Relaxed structures: I41md NbP(001) on P4/nmm BiOF(001)

5 cells of NbP(001) on 4 of BiOF(001), with [120] along [100]; the film is strained by +0.0% and +0.0% in the plane and +0.1% along its normal. The learned potential PET-MAD placed the film on the substrate, for up to three pairs of terminations. DFT then relaxed up to 6 Å on each side of the interface, with the rest of the substrate held and the rest of the film rigid, and the same atoms of each slab alone.

The interface (24 Bi, 24 F, 25 Nb, 24 O and 25 P atoms), relaxed in r2SCAN+rVV10:
122
Lattice="7.4578 0 0 0 7.4578 0 0 0 44.8" pbc="T T F"
F 2.001 0.173 6.943
F 5.73 0.173 6.943
F 2.001 3.902 6.943
F 5.73 3.902 6.943
Bi 3.627 1.746 7.767
Bi 7.356 1.746 7.767
Bi 3.627 5.475 7.767
Bi 7.356 5.475 7.767
O 1.844 1.847 9.075
O 5.573 1.847 9.075
O 3.713 3.707 9.074
O 7.442 3.707 9.074
O 1.844 5.576 9.075
O 5.573 5.576 9.075
O 3.713 7.436 9.074
O 7.442 7.436 9.074
Bi 1.819 3.669 10.363
Bi 5.548 3.669 10.363
Bi 1.819 7.398 10.363
Bi 5.548 7.398 10.363
F 0.049 1.938 11.236
F 3.778 1.938 11.236
F 0.049 5.666 11.236
F 3.778 5.666 11.236
F 1.864 0 13.116
F 5.593 0 13.116
F 1.864 3.729 13.116
F 5.593 3.729 13.116
Bi 0 1.864 13.966
Bi 3.729 1.864 13.966
Bi 0 5.593 13.966
Bi 3.729 5.593 13.966
O 0 0 15.263
O 3.729 0 15.263
O 1.864 1.864 15.263
O 5.593 1.864 15.263
O 0 3.729 15.263
O 3.729 3.729 15.263
O 1.864 5.593 15.263
O 5.593 5.593 15.263
Bi 1.864 0 16.561
Bi 5.593 0 16.561
Bi 1.864 3.729 16.561
Bi 5.593 3.729 16.561
F 0 1.864 17.41
F 3.729 1.864 17.41
F 0 5.593 17.41
F 3.729 5.593 17.41
F 1.865 0.047 19.216
F 5.606 3.717 19.226
F 1.762 3.606 19.322
F 5.54 7.376 19.339
Bi 3.597 1.851 20.149
Bi 0 1.889 20.154
Bi 3.638 5.51 20.151
Bi 7.423 5.496 20.154
O 1.798 1.716 21.415
O 3.77 3.678 21.386
O 7.289 3.693 21.414
O 1.81 5.653 21.358
O 5.543 1.781 21.525
O 5.516 5.575 21.523
O 3.713 7.416 21.489
O 7.355 7.386 21.526
Bi 5.512 3.669 22.604
Bi 1.803 7.397 22.599
Bi 5.535 7.42 22.68
Bi 1.585 3.717 24.336
F 7.387 0.877 24.46
F 4.583 1.602 24.686
F 6.05 5.798 24.829
F 3.581 6.609 24.834
Nb 5.07 7.381 26.22
Nb 0.725 1.478 26.26
Nb 3.685 2.793 26.304
Nb 6.796 4.429 26.304
Nb 2.245 5.858 26.379
P 5.985 2.17 27.209
P 4.459 5.04 27.243
P 0.006 6.675 27.207
P 2.907 0.686 27.263
P 1.501 3.653 27.312
Nb 4.459 1.412 29.133
Nb 5.954 5.885 29.119
Nb 1.46 7.376 29.141
Nb 7.436 2.892 29.155
Nb 2.973 4.395 29.16
P 6.682 0.658 30.094
P 2.222 2.152 30.101
P 5.214 3.646 30.096
P 0.72 5.138 30.096
P 3.717 6.637 30.089
Nb 2.965 0.662 31.991
Nb 5.948 2.154 31.991
Nb 1.473 3.645 31.991
Nb 4.456 5.137 31.991
Nb 7.439 6.628 31.991
P 0.727 1.408 32.934
P 3.711 2.899 32.934
P 6.694 4.391 32.934
P 2.219 5.882 32.934
P 5.202 7.374 32.934
Nb 6.697 0.659 34.824
Nb 2.223 2.151 34.824
Nb 5.206 3.642 34.824
Nb 0.731 5.134 34.824
Nb 3.714 6.625 34.824
P 4.46 1.404 35.79
P 7.443 2.896 35.79
P 2.969 4.387 35.79
P 5.952 5.879 35.79
P 1.477 7.37 35.79
Nb 0.732 1.403 37.727
Nb 3.715 2.894 37.727
Nb 6.698 4.386 37.727
Nb 2.224 5.878 37.727
Nb 5.207 7.369 37.727
P 2.968 0.656 38.609
P 5.951 2.148 38.609
P 1.476 3.639 38.609
P 4.459 5.131 38.609
P 7.442 6.623 38.609

The strained slab of I41md NbP(001) alone (25 Nb and 25 P atoms), relaxed in r2SCAN+rVV10:
50
Lattice="7.4578 0 0 0 7.4578 0 0 0 25.6" pbc="T T F"
Nb 0.38 1.119 6.644
Nb 3.363 2.61 6.644
Nb 6.346 4.102 6.644
Nb 1.872 5.593 6.644
Nb 4.855 7.085 6.644
P 2.617 0.373 7.471
P 5.601 1.865 7.471
P 1.126 3.356 7.471
P 4.109 4.848 7.471
P 7.092 6.339 7.471
Nb 4.11 1.119 9.386
Nb 7.093 2.611 9.386
Nb 2.618 4.102 9.386
Nb 5.601 5.594 9.386
Nb 1.127 7.085 9.386
P 6.347 0.373 10.341
P 1.872 1.865 10.341
P 4.855 3.356 10.341
P 0.381 4.848 10.341
P 3.364 6.34 10.341
Nb 2.618 0.373 12.233
Nb 5.601 1.865 12.233
Nb 1.127 3.357 12.233
Nb 4.11 4.848 12.233
Nb 7.093 6.34 12.233
P 0.381 1.119 13.177
P 3.364 2.611 13.177
P 6.347 4.102 13.177
P 1.873 5.594 13.177
P 4.856 7.086 13.177
Nb 6.351 0.371 15.067
Nb 1.876 1.862 15.067
Nb 4.859 3.354 15.067
Nb 0.385 4.846 15.067
Nb 3.368 6.337 15.067
P 4.114 1.116 16.033
P 7.097 2.607 16.033
P 2.622 4.099 16.033
P 5.605 5.59 16.033
P 1.131 7.082 16.033
Nb 0.386 1.115 17.97
Nb 3.369 2.606 17.97
Nb 6.352 4.098 17.97
Nb 1.877 5.589 17.97
Nb 4.86 7.081 17.97
P 2.621 0.368 18.852
P 5.604 1.859 18.852
P 1.13 3.351 18.852
P 4.113 4.843 18.852
P 7.096 6.334 18.852
